Relaxed crystal structures

InTcO4 (I41/a), relaxed in r2SCAN:
{"group": "I4_1/a", "origin": 2, "cell": {"a": 5.619, "c": 12.349}, "sites": [["In", "4a", 0, 0.25, 0.125], ["Tc", "4b", 0, 0.25, 0.625], ["O", "16f", 0.1244, 0.0282, 0.7036]]}

TlTcO4 (Pnma), relaxed in r2SCAN:
{"group": "Pnma", "cell": {"a": 5.41, "b": 5.768, "c": 13.389}, "sites": [["Tl", "4c", 0.965, 0.25, 0.1302], ["Tc", "4c", 0.0397, 0.25, 0.62], ["O", "4c", 0.3509, 0.25, 0.5933], ["O", "4c", 0.8751, 0.25, 0.511], ["O", "8d", 0.9654, 0.0074, 0.6881]]}

TlTcO4 (Pnma), relaxed in r2SCAN:
{"group": "Pnma", "cell": {"a": 9.136, "b": 6.124, "c": 7.711}, "sites": [["Tl", "4c", 0.1775, 0.25, 0.1671], ["Tc", "4c", 0.0689, 0.25, 0.6863], ["O", "4c", 0.9043, 0.25, 0.5787], ["O", "4c", 0.2105, 0.25, 0.541], ["O", "8d", 0.0813, 0.0208, 0.8141]]}
